Relaxed surfaces of WRhCo2 (Cmcm)

Miller indices refer to the conventional cell with roughly a = 5.2 Å, b = 9.1 Å, c = 4.2 Å. A slab's termination, or an adsorbate's site, needn't be the most stable one. Unless it was free, the lattice is the bulk crystal's, which may come from another functional.

A (110) slab (24 Co, 12 Rh and 12 W atoms), relaxed in r2SCAN:
48
Lattice="4.208 0 0 0 10.3981 0 0 0 26.9674" pbc="T T F"
Rh 3.156 1.43 7.382
Rh 3.156 6.629 7.382
Co 3.156 4.011 7.498
Co 3.156 9.211 7.498
Co 1.052 2.853 8.133
Co 1.052 8.052 8.133
W 1.052 0.147 8.201
W 1.052 5.346 8.201
W 3.156 2.78 9.622
W 3.156 7.979 9.622
Co 3.156 0.123 9.673
Co 3.156 5.322 9.673
Rh 1.052 1.459 10.444
Co 1.052 4.106 10.39
Rh 1.052 6.658 10.444
Co 1.052 9.305 10.39
Rh 3.156 4.181 11.938
Rh 3.156 9.381 11.938
Co 3.156 1.541 12.007
Co 3.156 6.74 12.007
Co 1.052 0.322 12.73
Co 1.052 5.521 12.73
W 1.052 2.845 12.755
W 1.052 8.044 12.755
W 3.156 0.338 14.212
Co 3.156 2.861 14.237
W 3.156 5.537 14.212
Co 3.156 8.06 14.237
Co 1.052 1.642 14.961
Rh 1.052 4.2 15.03
Co 1.052 6.841 14.961
Rh 1.052 9.399 15.03
Rh 3.156 1.723 16.524
Rh 3.156 6.923 16.524
Co 3.156 4.276 16.578
Co 3.156 9.475 16.578
W 1.052 0.403 17.346
Co 1.052 3.06 17.295
W 1.052 5.602 17.346
Co 1.052 8.259 17.295
Co 3.156 0.33 18.834
W 3.156 3.036 18.766
Co 3.156 5.529 18.834
W 3.156 8.235 18.766
Co 1.052 4.37 19.469
Co 1.052 9.569 19.469
Rh 1.052 1.752 19.586
Rh 1.052 6.952 19.586

A (001) slab (24 Co, 12 Rh and 12 W atoms), relaxed in r2SCAN:
48
Lattice="5.3144 0 0 0 8.9374 0 0 0 25.2601" pbc="T T F"
Co 1.355 0.737 7.407
Co 3.959 0.737 7.407
Rh 2.657 2.987 7.365
Co 1.302 5.205 7.407
Co 4.013 5.205 7.407
Rh 0 7.456 7.365
W 0 2.992 7.499
W 2.657 7.461 7.499
W 2.657 1.466 9.447
W 0 5.934 9.447
Rh 0 1.439 9.503
Co 1.286 3.763 9.458
Co 4.029 3.763 9.458
Rh 2.657 5.908 9.503
Co 1.371 8.231 9.458
Co 3.943 8.231 9.458
Co 1.366 0.709 11.577
Co 3.949 0.709 11.577
W 0 3.021 11.607
Rh 2.657 3.031 11.559
Co 1.292 5.177 11.577
Co 4.023 5.177 11.577
Rh 0 7.5 11.559
W 2.657 7.489 11.607
Rh 0 1.438 13.701
W 2.657 1.448 13.653
Co 1.292 3.76 13.683
Co 4.023 3.76 13.683
W 0 5.917 13.653
Rh 2.657 5.906 13.701
Co 1.366 8.229 13.683
Co 3.949 8.229 13.683
Co 1.371 0.706 15.802
Co 3.943 0.706 15.802
W 0 3.003 15.813
Rh 2.657 3.03 15.757
Co 1.286 5.175 15.802
Co 4.029 5.175 15.802
Rh 0 7.498 15.757
W 2.657 7.472 15.813
W 2.657 1.477 17.761
W 0 5.946 17.761
Rh 0 1.481 17.895
Co 1.302 3.732 17.853
Co 4.013 3.732 17.853
Rh 2.657 5.95 17.895
Co 1.355 8.201 17.853
Co 3.959 8.201 17.853

A (010) slab (16 Co, 8 Rh and 8 W atoms, net moment 1.2 μB), relaxed in r2SCAN:
32
Lattice="4.208 0 0 0 5.3144 0 0 0 31.2018" pbc="T T F"
Co 1.052 1.326 7.444
Co 1.052 3.988 7.444
Rh 3.156 0 8.058
W 3.156 2.657 8.212
W 1.052 0 9.635
Rh 1.052 2.657 9.735
Co 3.156 1.283 10.41
Co 3.156 4.032 10.41
Co 1.052 1.282 11.844
Co 1.052 4.032 11.844
W 3.156 0 12.607
Rh 3.156 2.657 12.567
W 1.052 2.657 14.142
Rh 1.052 0 14.165
Co 3.156 1.368 14.892
Co 3.156 3.947 14.892
Co 1.052 1.368 16.31
Co 1.052 3.947 16.31
Rh 3.156 0 17.036
W 3.156 2.657 17.06
W 1.052 0 18.595
Rh 1.052 2.657 18.635
Co 3.156 1.282 19.358
Co 3.156 4.032 19.358
Co 1.052 1.283 20.792
Co 1.052 4.032 20.792
Rh 3.156 2.657 21.467
W 3.156 0 21.566
W 1.052 2.657 22.99
Rh 1.052 0 23.144
Co 3.156 1.326 23.758
Co 3.156 3.988 23.758

A (221) slab (48 Co, 24 Rh and 24 W atoms), relaxed in r2SCAN:
96
Lattice="9.9536 0 0 -2.8375 10.0035 0 0 0 25.1966" pbc="T T F"
Co 2.669 1.721 7.449
Co 7.676 1.879 7.438
Rh 1.946 4.282 7.383
Co 1.25 6.722 7.449
Co 6.257 6.88 7.438
Rh 0.528 9.284 7.383
W 6.897 4.477 7.573
W 5.478 9.478 7.573
Rh 5.173 2.548 7.68
Rh 3.754 7.55 7.68
Co 0.918 0.048 7.845
Co 5.868 0.095 7.765
W 0.178 2.502 7.828
Co -0.5 5.05 7.845
Co 4.449 5.096 7.765
W -1.24 7.504 7.828
Co 4.064 0.803 9.397
Co 9.034 0.864 9.411
W 3.345 3.383 9.353
Co 2.645 5.805 9.397
Co 7.616 5.866 9.411
W 1.926 8.385 9.353
Rh 8.34 3.424 9.455
Rh 6.921 8.426 9.455
W 6.534 1.523 9.669
Co 5.831 4.101 9.719
W 5.115 6.524 9.669
Co 4.413 9.103 9.719
Rh 1.561 1.507 9.784
Co 0.911 4.064 9.789
Rh 0.142 6.509 9.784
Co -0.508 9.066 9.789
Rh 4.784 2.4 11.42
Co 4.055 4.841 11.36
Rh 3.365 7.401 11.42
Co 2.636 9.842 11.36
W -0.194 2.41 11.487
Co -0.878 4.822 11.451
W -1.613 7.412 11.487
Co -2.296 9.824 11.451
Rh 7.97 0.489 11.74
Rh 6.551 5.49 11.74
W 3.021 0.501 11.783
Co 7.284 3.046 11.796
Co 2.289 3.088 11.753
W 1.602 5.503 11.783
Co 5.865 8.048 11.796
Co 0.87 8.09 11.753
W 6.19 1.384 13.414
Co 0.508 3.841 13.401
Co 5.503 3.799 13.444
W 4.771 6.386 13.414
Co -0.911 8.843 13.401
Co 4.084 8.8 13.444
Rh 1.241 1.396 13.457
Rh -0.178 6.398 13.457
Co 8.67 2.065 13.745
W 7.986 4.477 13.71
Co 7.251 7.066 13.745
W 6.567 9.479 13.71
Co 3.737 2.046 13.837
Rh 3.008 4.487 13.777
Co 2.318 7.048 13.837
Rh 1.589 9.489 13.777
Rh 7.65 0.378 15.413
Co 6.881 2.823 15.407
Rh 6.231 5.379 15.413
Co 5.462 7.824 15.407
W 2.677 0.362 15.528
Co 1.961 2.786 15.477
W 1.258 5.364 15.528
Co 0.542 7.788 15.477
Rh -0.548 3.463 15.742
Rh -1.966 8.465 15.742
Co 0.176 1.021 15.786
Co 5.147 1.082 15.8
W 4.447 3.504 15.844
Co -1.242 6.023 15.786
Co 3.728 6.083 15.8
W 3.028 8.506 15.844
Co 3.343 1.79 17.432
Co 8.292 1.837 17.351
W 7.614 4.384 17.368
Co 1.924 6.792 17.432
Co 6.873 6.839 17.351
W 6.195 9.386 17.368
Rh 2.619 4.339 17.517
Rh 1.2 9.34 17.517
W 0.895 2.41 17.624
W -0.524 7.412 17.624
Co 6.542 0.164 17.748
Co 5.123 5.166 17.748
Co 1.535 0.006 17.758
Rh 5.846 2.605 17.814
Co 0.116 5.008 17.758
Rh 4.427 7.606 17.814
